Relaxed structures: amorphous Al0.9La0.1O0.91N0.39 on GaN

The learned potential PET-MAD made the insulator by melting and quenching. DFT then relaxed each cell, the stacks only partly.

A periodic stack with two interfaces, and hydrogen caps where the channel is cut (Al54Ga120H18La6N146O60), relaxed in r2SCAN:
404
Lattice="9.5674 5.5237 0 -9.5674 5.5237 0 0 0 47.938" pbc="T T T"
Ga 0.122 5.553 0.002
Ga -1.553 8.32 0.013
Ga 1.583 2.75 0.081
Ga 4.808 2.865 0.07
Ga -9.526 5.501 0.243
Ga 6.457 5.58 0.165
N 0.121 7.449 0.511
N -3.224 1.949 0.562
N -0.057 1.87 0.642
N 3.223 1.875 0.615
N -4.676 4.711 0.582
N -3.158 7.412 0.621
N 1.663 4.589 0.663
N -7.848 4.709 0.678
N -1.502 4.668 0.656
N 4.817 4.694 0.683
N 3.22 7.334 0.727
N -1.56 10.121 0.754
Ga 0.026 7.38 2.539
Ga -3.199 1.871 2.561
Ga -0.015 1.856 2.607
Ga -7.94 4.608 2.606
Ga -4.773 4.623 2.556
Ga -1.584 4.611 2.589
Ga 1.61 4.606 2.599
Ga 4.774 4.62 2.61
Ga -6.374 7.356 2.572
Ga -3.187 7.366 2.585
Ga 3.193 7.353 2.618
Ga -1.595 10.117 2.665
N 0 0 3.237
N -4.784 2.762 3.237
N -1.595 2.762 3.237
N 1.595 2.762 3.237
N 4.784 2.762 3.237
N -6.378 5.524 3.237
N -3.189 5.524 3.237
N 0 5.524 3.237
N 3.189 5.524 3.237
N 6.378 5.524 3.237
N -1.595 8.286 3.237
N 1.595 8.286 3.237
Ga 0 0 5.194
Ga -4.784 2.762 5.194
Ga -1.595 2.762 5.194
Ga 1.595 2.762 5.194
Ga 4.784 2.762 5.194
Ga -6.378 5.524 5.194
Ga -3.189 5.524 5.194
Ga 0 5.524 5.194
Ga 3.189 5.524 5.194
Ga 6.378 5.524 5.194
Ga -1.595 8.286 5.194
Ga 1.595 8.286 5.194
N -3.189 1.841 5.835
N 0 1.841 5.835
N 3.189 1.841 5.835
N -7.973 4.603 5.835
N -4.784 4.603 5.835
N -1.595 4.603 5.835
N 1.595 4.603 5.835
N 4.784 4.603 5.835
N 7.973 4.603 5.835
N -3.189 7.365 5.835
N 0 7.365 5.835
N 3.189 7.365 5.835
Ga -3.189 1.841 7.792
Ga 0 1.841 7.792
Ga 3.189 1.841 7.792
Ga -7.973 4.603 7.792
Ga -4.784 4.603 7.792
Ga -1.595 4.603 7.792
Ga 1.595 4.603 7.792
Ga 4.784 4.603 7.792
Ga 7.973 4.603 7.792
Ga -3.189 7.365 7.792
Ga 0 7.365 7.792
Ga 3.189 7.365 7.792
N 0 0 8.432
N -4.784 2.762 8.432
N -1.595 2.762 8.432
N 1.595 2.762 8.432
N 4.784 2.762 8.432
N -6.378 5.524 8.432
N -3.189 5.524 8.432
N 0 5.524 8.432
N 3.189 5.524 8.432
N 6.378 5.524 8.432
N -1.595 8.286 8.432
N 1.595 8.286 8.432
Ga 0 0 10.389
Ga -4.784 2.762 10.389
Ga -1.595 2.762 10.389
Ga 1.595 2.762 10.389
Ga 4.784 2.762 10.389
Ga -6.378 5.524 10.389
Ga -3.189 5.524 10.389
Ga 0 5.524 10.389
Ga 3.189 5.524 10.389
Ga 6.378 5.524 10.389
Ga -1.595 8.286 10.389
Ga 1.595 8.286 10.389
N -3.189 1.841 11.029
N 0 1.841 11.029
N 3.189 1.841 11.029
N -7.973 4.603 11.029
N -4.784 4.603 11.029
N -1.595 4.603 11.029
N 1.595 4.603 11.029
N 4.784 4.603 11.029
N 7.973 4.603 11.029
N -3.189 7.365 11.029
N 0 7.365 11.029
N 3.189 7.365 11.029
H -3.189 1.841 12.049
H 0 1.841 12.049
H 3.189 1.841 12.049
H -7.973 4.603 12.049
H -1.595 4.603 12.049
H 4.784 4.603 12.049
H -3.189 7.365 12.049
H 0 7.365 12.049
H 3.189 7.365 12.049
H -3.189 1.841 16.009
H 0 1.841 16.009
H 3.189 1.841 16.009
H -7.973 4.603 16.009
H -1.595 4.603 16.009
H 4.784 4.603 16.009
H -3.189 7.365 16.009
H 0 7.365 16.009
H 3.189 7.365 16.009
N -3.189 1.841 17.029
N 0 1.841 17.029
N 3.189 1.841 17.029
N -7.973 4.603 17.029
N -4.784 4.603 17.029
N -1.595 4.603 17.029
N 1.595 4.603 17.029
N 4.784 4.603 17.029
N 7.973 4.603 17.029
N -3.189 7.365 17.029
N 0 7.365 17.029
N 3.189 7.365 17.029
Ga 0 0 17.669
Ga -4.784 2.762 17.669
Ga -1.595 2.762 17.669
Ga 1.595 2.762 17.669
Ga 4.784 2.762 17.669
Ga -6.378 5.524 17.669
Ga -3.189 5.524 17.669
Ga 0 5.524 17.669
Ga 3.189 5.524 17.669
Ga 6.378 5.524 17.669
Ga -1.595 8.286 17.669
Ga 1.595 8.286 17.669
N 0 0 19.626
N -4.784 2.762 19.626
N -1.595 2.762 19.626
N 1.595 2.762 19.626
N 4.784 2.762 19.626
N -6.378 5.524 19.626
N -3.189 5.524 19.626
N 0 5.524 19.626
N 3.189 5.524 19.626
N 6.378 5.524 19.626
N -1.595 8.286 19.626
N 1.595 8.286 19.626
Ga -3.189 1.841 20.266
Ga 0 1.841 20.266
Ga 3.189 1.841 20.266
Ga -7.973 4.603 20.266
Ga -4.784 4.603 20.266
Ga -1.595 4.603 20.266
Ga 1.595 4.603 20.266
Ga 4.784 4.603 20.266
Ga 7.973 4.603 20.266
Ga -3.189 7.365 20.266
Ga 0 7.365 20.266
Ga 3.189 7.365 20.266
N -3.189 1.841 22.223
N 0 1.841 22.223
N 3.189 1.841 22.223
N -7.973 4.603 22.223
N -4.784 4.603 22.223
N -1.595 4.603 22.223
N 1.595 4.603 22.223
N 4.784 4.603 22.223
N 7.973 4.603 22.223
N -3.189 7.365 22.223
N 0 7.365 22.223
N 3.189 7.365 22.223
Ga 0 0 22.863
Ga -4.784 2.762 22.863
Ga -1.595 2.762 22.863
Ga 1.595 2.762 22.863
Ga 4.784 2.762 22.863
Ga -6.378 5.524 22.863
Ga -3.189 5.524 22.863
Ga 0 5.524 22.863
Ga 3.189 5.524 22.863
Ga 6.378 5.524 22.863
Ga -1.595 8.286 22.863
Ga 1.595 8.286 22.863
N 0 0 24.82
N -4.784 2.762 24.82
N -1.595 2.762 24.82
N 1.595 2.762 24.82
N 4.784 2.762 24.82
N -6.378 5.524 24.82
N -3.189 5.524 24.82
N 0 5.524 24.82
N 3.189 5.524 24.82
N 6.378 5.524 24.82
N -1.595 8.286 24.82
N 1.595 8.286 24.82
Ga -3.196 1.851 25.447
Ga 4.772 4.592 25.434
Ga -3.203 7.351 25.44
Ga -1.595 10.122 25.42
Ga -0.001 1.831 25.457
Ga -4.799 4.604 25.485
Ga -1.599 4.608 25.484
Ga 1.585 4.601 25.476
Ga -6.393 7.348 25.474
Ga 0.007 7.359 25.493
Ga 3.183 7.375 25.476
Ga 1.599 10.109 25.517
N -0.02 1.771 27.391
N 4.732 4.546 27.382
N -4.855 4.574 27.43
N -1.633 4.586 27.441
N -6.461 7.303 27.414
N -3.271 7.287 27.369
N 6.336 7.341 27.391
N 3.157 7.355 27.408
N -1.66 10.07 27.351
N 1.551 4.585 27.455
N -0.056 7.319 27.463
N 1.55 10.033 27.476
Ga 6.327 5.493 27.871
Ga -1.686 8.214 27.939
Ga 1.535 2.721 28.035
Ga 3.158 5.525 27.989
Ga -4.862 8.202 28.019
Ga -0.05 10.971 28.025
Ga -1.605 2.711 28.062
Ga -3.261 5.459 28.059
Ga -0.052 5.495 28.133
Ga 4.748 8.269 28.074
Ga -6.468 5.464 28.202
Ga 1.539 8.192 28.254
O 3.561 5.659 29.837
O -2.108 8.248 29.779
O -0.363 10.526 29.785
N -1.533 2.629 29.899
N 4.591 2.717 29.933
O 6.299 5.429 29.858
O -3.574 5.606 29.944
O 1.49 2.729 29.952
N -4.719 2.784 30.033
O -0.009 5.269 30.028
N -6.476 5.561 30.119
N 1.639 7.767 30.09
Al 4.725 4.489 30.44
Al -1.855 9.895 30.432
Al -3.057 1.942 30.515
Al 2.981 1.845 30.559
Al -0.102 3.524 30.616
Al -3.414 7.271 30.62
Al 3.325 7.32 30.61
Al -4.961 4.617 30.686
Al 0.738 6.499 31.176
La 0.825 10.011 31.74
N 4.772 4.479 32.242
O 1.659 5.246 32.229
N -1.735 9.825 32.207
O 3.062 2.049 32.336
O -0.453 3.548 32.324
N 6.554 7.129 32.336
O -5.058 4.217 32.438
N -3.292 7.36 32.406
N 3.371 7.199 32.505
N 0.165 7.603 32.588
Al 6.404 5.273 32.805
Al -1.196 2.044 32.892
Al 3.323 5.394 32.862
Al 4.982 7.999 32.932
Al -4.847 8.193 32.935
N 0.218 0.841 32.975
Al -1.655 8.117 33.027
Al 1.845 1.387 33.545
Al 1.743 7.565 33.619
Al -5.456 4.548 34.228
La 0.708 4.475 34.279
O 6.103 5.172 34.532
O -1.512 2.705 34.623
O -4.428 2.975 34.607
O 3.188 4.976 34.571
O -6.534 5.931 34.569
O 2.542 8.89 34.579
O -3.74 5.314 34.702
N -4.985 8.135 34.792
N -1.941 8.104 34.93
N 1.366 2.386 35.017
Al -2.963 3.746 35.176
O 1.185 6.782 35.191
Al -3.512 7.043 35.151
Al 4.681 4.395 35.367
Al -0.281 1.475 35.468
Al 7.29 4.341 35.569
Al 3.049 1.967 35.697
O 8.695 5.335 35.789
Al 2.216 7.989 36.143
O -2.483 4.039 36.818
La -0.747 7.205 36.754
N 5.805 4.159 36.916
O 3.527 7.261 36.949
O -3.431 6.802 36.959
O -0.407 1.919 37.174
O 0.931 8.652 37.175
N 3.26 2.363 37.45
O 6.411 6.893 37.55
Al -1.91 2.597 37.638
Al -4.473 8.083 37.716
Al 4.759 7.352 38.115
Al 6.328 5.228 38.306
La -9.062 5.294 38.425
O 0.667 4.353 38.58
Al 2.098 3.134 38.658
O -4.937 3.399 38.926
La -3.363 5.253 38.995
O -1.286 7.012 39.147
O -1.895 9.917 39.16
O -1.881 3.178 39.28
O 5.023 5.961 39.315
O 0.972 1.913 39.475
N -4.019 7.721 39.491
Al -0.201 3.2 39.697
O 1.937 9.885 39.801
Al -2.314 8.292 39.903
O 2.688 7.056 39.965
Al 3.234 8.786 39.996
N 2.959 3.951 40.076
La 0.575 6.079 40.219
Al 3.666 5.581 40.359
Al 4.21 2.743 40.598
O -0.285 4.115 41.214
O -3.772 5.205 41.457
O -1.989 8.133 41.672
O 3.95 8.562 41.654
O 5.076 3.805 41.756
O -6.009 7.005 41.833
O 3.302 5.892 42.223
O 0.892 7.563 42.191
O 0.233 1.686 42.361
Al -4.128 3.749 42.455
Al 2.663 7.574 42.454
Al -0.793 3.232 42.64
Al -4.562 6.243 42.649
Al 2.057 1.715 42.837
Al -0.667 7.9 42.924
Al -3.128 9.053 42.921
Al 3.901 4.412 42.982
N -2.571 3.034 43.148
Al -0.195 0.132 43.234
O -5.073 4.828 43.647
N -1.24 9.621 43.601
N 2.794 3.182 43.916
O 5.391 4.738 43.923
N -3.895 7.489 43.896
O 0.025 3.987 44.046
N -7.983 5.745 43.999
O -1.16 6.56 44.051
O 2.788 8.272 44.053
O -1.062 1.015 44.632
Al -6.5 4.603 44.74
Al -2.596 2.165 44.756
Al -5.466 7.719 45.002
Al 1.537 4.116 45.128
Al -2.481 7.18 45.06
Al -1.132 4.857 45.166
O 5.307 7.173 45.258
Al 0.669 1.065 45.414
Al 3.533 7.428 45.403
Al -1.437 10.149 45.436
Al 5.031 5.146 45.572
N 3.198 5.618 45.902
O -6.017 6.16 45.874
O -1.831 3.212 46.016
O 0.337 5.171 46.147
O -2.522 5.751 46.087
O -1.731 8.462 46.085
O 1.3 2.555 46.151
O 4.737 3.304 46.206
O 6.684 5.305 46.271
O 0.065 10.716 46.349
N 3.206 8.939 46.477
Ga -6.253 5.581 47.733
Ga -4.92 2.891 47.891
Ga -1.62 2.869 47.86
Ga -3.055 5.582 47.897
Ga 3.194 5.554 47.863
Ga 1.831 8.44 47.868

A periodic stack with two interfaces, and hydrogen caps where the channel is cut (Al54Ga120H18La6N146O60), relaxed in r2SCAN:
404
Lattice="9.5674 5.5237 0 -9.5674 5.5237 0 0 0 47.472" pbc="T T T"
Ga 0.005 0.043 0.005
Ga -3.146 5.569 0.004
Ga 6.374 5.583 0.017
Ga 1.664 8.287 0.006
Ga -1.574 8.366 0.007
Ga 1.591 2.762 0.117
Ga 4.777 2.759 0.105
Ga -6.337 5.504 0.085
Ga 3.186 5.518 0.054
N -7.971 4.606 0.605
N -1.557 4.635 0.625
N 4.789 4.613 0.633
N 7.98 4.646 0.648
N 0.025 7.424 0.622
N 3.259 7.369 0.625
N -3.166 1.869 0.669
N -0.001 1.855 0.678
N -4.719 4.61 0.673
N 1.572 4.626 0.677
N -6.383 7.348 0.713
N -3.152 7.42 0.65
Ga -0.01 1.845 2.605
Ga -3.19 1.854 2.585
Ga -4.768 4.594 2.592
Ga -1.589 4.602 2.575
Ga 1.586 4.61 2.615
Ga 4.787 4.61 2.6
Ga 7.972 4.61 2.595
Ga -6.382 7.359 2.636
Ga -3.181 7.367 2.603
Ga 0.004 7.374 2.588
Ga 3.21 7.371 2.577
Ga 1.591 10.127 2.587
N 0 0 3.237
N -4.784 2.762 3.237
N -1.595 2.762 3.237
N 1.595 2.762 3.237
N 4.784 2.762 3.237
N -6.378 5.524 3.237
N -3.189 5.524 3.237
N 0 5.524 3.237
N 3.189 5.524 3.237
N 6.378 5.524 3.237
N -1.595 8.286 3.237
N 1.595 8.286 3.237
Ga 0 0 5.194
Ga -4.784 2.762 5.194
Ga -1.595 2.762 5.194
Ga 1.595 2.762 5.194
Ga 4.784 2.762 5.194
Ga -6.378 5.524 5.194
Ga -3.189 5.524 5.194
Ga 0 5.524 5.194
Ga 3.189 5.524 5.194
Ga 6.378 5.524 5.194
Ga -1.595 8.286 5.194
Ga 1.595 8.286 5.194
N -3.189 1.841 5.835
N 0 1.841 5.835
N 3.189 1.841 5.835
N -7.973 4.603 5.835
N -4.784 4.603 5.835
N -1.595 4.603 5.835
N 1.595 4.603 5.835
N 4.784 4.603 5.835
N 7.973 4.603 5.835
N -3.189 7.365 5.835
N 0 7.365 5.835
N 3.189 7.365 5.835
Ga -3.189 1.841 7.792
Ga 0 1.841 7.792
Ga 3.189 1.841 7.792
Ga -7.973 4.603 7.792
Ga -4.784 4.603 7.792
Ga -1.595 4.603 7.792
Ga 1.595 4.603 7.792
Ga 4.784 4.603 7.792
Ga 7.973 4.603 7.792
Ga -3.189 7.365 7.792
Ga 0 7.365 7.792
Ga 3.189 7.365 7.792
N 0 0 8.432
N -4.784 2.762 8.432
N -1.595 2.762 8.432
N 1.595 2.762 8.432
N 4.784 2.762 8.432
N -6.378 5.524 8.432
N -3.189 5.524 8.432
N 0 5.524 8.432
N 3.189 5.524 8.432
N 6.378 5.524 8.432
N -1.595 8.286 8.432
N 1.595 8.286 8.432
Ga 0 0 10.389
Ga -4.784 2.762 10.389
Ga -1.595 2.762 10.389
Ga 1.595 2.762 10.389
Ga 4.784 2.762 10.389
Ga -6.378 5.524 10.389
Ga -3.189 5.524 10.389
Ga 0 5.524 10.389
Ga 3.189 5.524 10.389
Ga 6.378 5.524 10.389
Ga -1.595 8.286 10.389
Ga 1.595 8.286 10.389
N -3.189 1.841 11.029
N 0 1.841 11.029
N 3.189 1.841 11.029
N -7.973 4.603 11.029
N -4.784 4.603 11.029
N -1.595 4.603 11.029
N 1.595 4.603 11.029
N 4.784 4.603 11.029
N 7.973 4.603 11.029
N -3.189 7.365 11.029
N 0 7.365 11.029
N 3.189 7.365 11.029
H -3.189 1.841 12.049
H 0 1.841 12.049
H 3.189 1.841 12.049
H -7.973 4.603 12.049
H -1.595 4.603 12.049
H 4.784 4.603 12.049
H -3.189 7.365 12.049
H 0 7.365 12.049
H 3.189 7.365 12.049
H -3.189 1.841 16.009
H 0 1.841 16.009
H 3.189 1.841 16.009
H -7.973 4.603 16.009
H -1.595 4.603 16.009
H 4.784 4.603 16.009
H -3.189 7.365 16.009
H 0 7.365 16.009
H 3.189 7.365 16.009
N -3.189 1.841 17.029
N 0 1.841 17.029
N 3.189 1.841 17.029
N -7.973 4.603 17.029
N -4.784 4.603 17.029
N -1.595 4.603 17.029
N 1.595 4.603 17.029
N 4.784 4.603 17.029
N 7.973 4.603 17.029
N -3.189 7.365 17.029
N 0 7.365 17.029
N 3.189 7.365 17.029
Ga 0 0 17.669
Ga -4.784 2.762 17.669
Ga -1.595 2.762 17.669
Ga 1.595 2.762 17.669
Ga 4.784 2.762 17.669
Ga -6.378 5.524 17.669
Ga -3.189 5.524 17.669
Ga 0 5.524 17.669
Ga 3.189 5.524 17.669
Ga 6.378 5.524 17.669
Ga -1.595 8.286 17.669
Ga 1.595 8.286 17.669
N 0 0 19.626
N -4.784 2.762 19.626
N -1.595 2.762 19.626
N 1.595 2.762 19.626
N 4.784 2.762 19.626
N -6.378 5.524 19.626
N -3.189 5.524 19.626
N 0 5.524 19.626
N 3.189 5.524 19.626
N 6.378 5.524 19.626
N -1.595 8.286 19.626
N 1.595 8.286 19.626
Ga -3.189 1.841 20.266
Ga 0 1.841 20.266
Ga 3.189 1.841 20.266
Ga -7.973 4.603 20.266
Ga -4.784 4.603 20.266
Ga -1.595 4.603 20.266
Ga 1.595 4.603 20.266
Ga 4.784 4.603 20.266
Ga 7.973 4.603 20.266
Ga -3.189 7.365 20.266
Ga 0 7.365 20.266
Ga 3.189 7.365 20.266
N -3.189 1.841 22.223
N 0 1.841 22.223
N 3.189 1.841 22.223
N -7.973 4.603 22.223
N -4.784 4.603 22.223
N -1.595 4.603 22.223
N 1.595 4.603 22.223
N 4.784 4.603 22.223
N 7.973 4.603 22.223
N -3.189 7.365 22.223
N 0 7.365 22.223
N 3.189 7.365 22.223
Ga 0 0 22.863
Ga -4.784 2.762 22.863
Ga -1.595 2.762 22.863
Ga 1.595 2.762 22.863
Ga 4.784 2.762 22.863
Ga -6.378 5.524 22.863
Ga -3.189 5.524 22.863
Ga 0 5.524 22.863
Ga 3.189 5.524 22.863
Ga 6.378 5.524 22.863
Ga -1.595 8.286 22.863
Ga 1.595 8.286 22.863
N 0 0 24.82
N -4.784 2.762 24.82
N -1.595 2.762 24.82
N 1.595 2.762 24.82
N 4.784 2.762 24.82
N -6.378 5.524 24.82
N -3.189 5.524 24.82
N 0 5.524 24.82
N 3.189 5.524 24.82
N 6.378 5.524 24.82
N -1.595 8.286 24.82
N 1.595 8.286 24.82
Ga -3.183 1.852 25.43
Ga -7.959 4.602 25.45
Ga 4.775 4.595 25.428
Ga 7.979 4.607 25.423
Ga 3.194 7.363 25.429
Ga -0.002 1.843 25.475
Ga 3.173 1.834 25.488
Ga -4.781 4.62 25.473
Ga -1.6 4.604 25.498
Ga 1.574 4.589 25.489
Ga -3.195 7.354 25.481
Ga -0.016 7.354 25.477
N -0.017 1.796 27.429
N 3.131 1.815 27.436
N -4.789 4.629 27.398
N -1.624 4.576 27.437
N 1.541 4.558 27.447
N 4.752 4.576 27.37
N 7.978 4.642 27.36
N -0.069 7.349 27.436
N 3.191 7.339 27.374
N -3.22 7.351 27.44
N 6.369 7.367 27.35
N 1.622 10.082 27.395
Ga -4.786 2.78 27.95
Ga 3.141 5.493 27.946
Ga 6.351 5.526 27.889
Ga 1.572 8.224 27.942
Ga -4.839 8.247 28.012
Ga -1.658 8.333 28.036
Ga 0.046 10.993 27.962
Ga -1.614 2.725 28.085
Ga 1.549 2.714 28.17
Ga -6.371 5.517 28.157
Ga -3.2 5.513 28.173
Ga -0.069 5.486 28.189
O 5.963 5.713 29.726
O -2.049 8.92 29.744
O -4.537 2.897 29.783
O 4.5 2.987 29.834
O 1.634 8.051 29.816
O 3.075 5.479 29.857
O 0.293 10.648 29.924
O 1.325 2.346 29.984
N -1.661 2.624 30.014
N -6.347 5.295 30.041
N -3.174 5.422 30.099
N -0.072 5.457 30.095
Al 4.633 4.699 30.355
Al 1.524 6.314 30.499
Al 1.822 9.725 30.541
Al -4.761 4.525 30.581
Al -1.617 4.454 30.566
Al 6.212 7.273 30.563
Al -0.15 1.713 30.795
Al -1.171 10.043 30.799
O 8.192 6.097 31.595
La -2.821 7.501 31.566
La 3.133 2.152 31.745
O 5.037 4.166 31.958
O -0.976 8.867 32.006
N 5.158 7.073 32.149
O 2.061 6.569 32.157
O 2.051 9.298 32.207
O -2.238 3.955 32.347
O -4.987 4.053 32.293
O 0.662 1.704 32.469
Al 3.315 7.975 32.508
Al -3.697 3.076 32.967
O -0.974 6.537 32.973
Al 5.415 5.445 33.108
O -4.661 7.041 33.177
O 0.271 4.442 33.343
Al 0.88 6.194 33.441
Al -0.875 0.765 33.497
Al -1.405 4.939 33.528
Al -0.817 8.488 33.724
O 6.978 5.856 33.82
Al 0.768 2.842 33.906
O 2.502 3.046 34.077
O 0.693 7.805 34.305
O 3.249 7.905 34.305
N -0.328 10.244 34.337
La -7.695 4.682 34.436
N -2.481 8.506 34.524
O -3.729 2.716 34.687
N 4.518 5.22 34.665
Al -4.021 7.687 34.681
N -0.419 2.008 34.947
O 1.699 5.683 35.008
Al 7.452 4.677 35.074
O -2.107 5.034 35.079
Al 4.572 6.977 35.079
Al 2.974 4.406 35.19
Al 1.679 7.383 35.718
Al -3.149 3.887 35.892
O -4.688 7.373 36.273
O -4.721 4.59 36.387
O 2.14 8.985 36.427
Al -1.279 1.677 36.56
O 7.37 5.598 36.573
La -0.191 4.853 36.848
O 4.032 7.117 36.774
N 2.776 4.096 37.036
O 0.615 6.938 37.049
Al -5.823 3.362 37.114
N -2.222 3.138 37.172
Al -4.313 6.001 37.471
Al 4.062 2.843 37.632
Al 3.816 5.517 37.781
O 5.195 4.228 37.984
O -2.635 5.818 37.981
Al 6.761 5.047 38.21
O -0.677 1.658 38.307
O -5.787 3.962 38.683
O -8.322 5.358 38.668
N -5.424 6.781 38.754
O -1.299 9.85 38.846
Al -2.271 2.465 38.913
La 0.697 8.422 38.966
Al -0.331 0.256 39.238
N 6.26 6.476 39.189
O -0.01 5.485 39.285
N 3.142 6.208 39.345
Al -1.857 5.398 39.512
Al -6.887 5.602 39.626
Al 1.698 5.209 39.783
Al -5.74 3.485 40.338
N -2.106 3.746 40.286
Al 4.819 6.351 40.271
Al -4.366 6.687 40.368
O -2.518 6.718 40.557
N 2.131 9.363 40.653
O -0.65 0.519 40.968
N -4.774 4.976 41.045
O 4.867 7.891 41.115
O -4.999 8.132 41.141
N 1.853 4.202 41.232
N -7.229 6.483 41.354
O 0.013 7.917 41.39
Al -3.498 3.636 41.545
O 4.642 5.358 41.734
Al 2.82 2.687 41.803
Al -1.643 7.561 41.904
Al 0.708 0.804 42.166
Al 8.084 4.979 42.167
Al 1.3 8.924 42.176
Al 5.219 3.746 42.326
La -0.5 4.068 42.264
Al -6.038 5.363 42.334
Al 2.951 5.194 42.401
N -2.539 9.07 42.452
O 0.209 10.202 42.869
N 0.482 2.238 43.21
N -2.827 3.3 43.205
O -1.386 6.398 43.223
N 3.545 3.663 43.303
O -6.764 3.943 43.276
O 2.052 6.437 43.259
O -5.148 6.342 43.431
O 7.566 5.978 43.545
Al -2.92 1.722 44.462
Al 0.044 1.981 44.924
Al -6.141 3.616 44.892
Al -2.948 4.051 44.851
Al 7.925 4.807 44.902
Al 1.74 6.446 44.946
Al -1.523 6.79 44.89
Al 3.05 3.481 44.995
Al -4.807 6.424 45.058
N -4.46 2.909 45.411
N -1.582 2.799 45.521
O -1.546 8.546 45.534
O -0.227 0.228 45.628
N -3.047 5.815 45.551
O 0.058 6.081 45.594
O 2.094 8.087 45.625
O 1.567 2.691 45.726
O 2.833 5.201 45.694
O -6.06 5.263 45.732
O 6.503 5.635 45.66
O -5.155 8.051 45.76
Ga -4.682 2.78 47.327
Ga -1.586 2.77 47.402
Ga 0.011 5.57 47.467
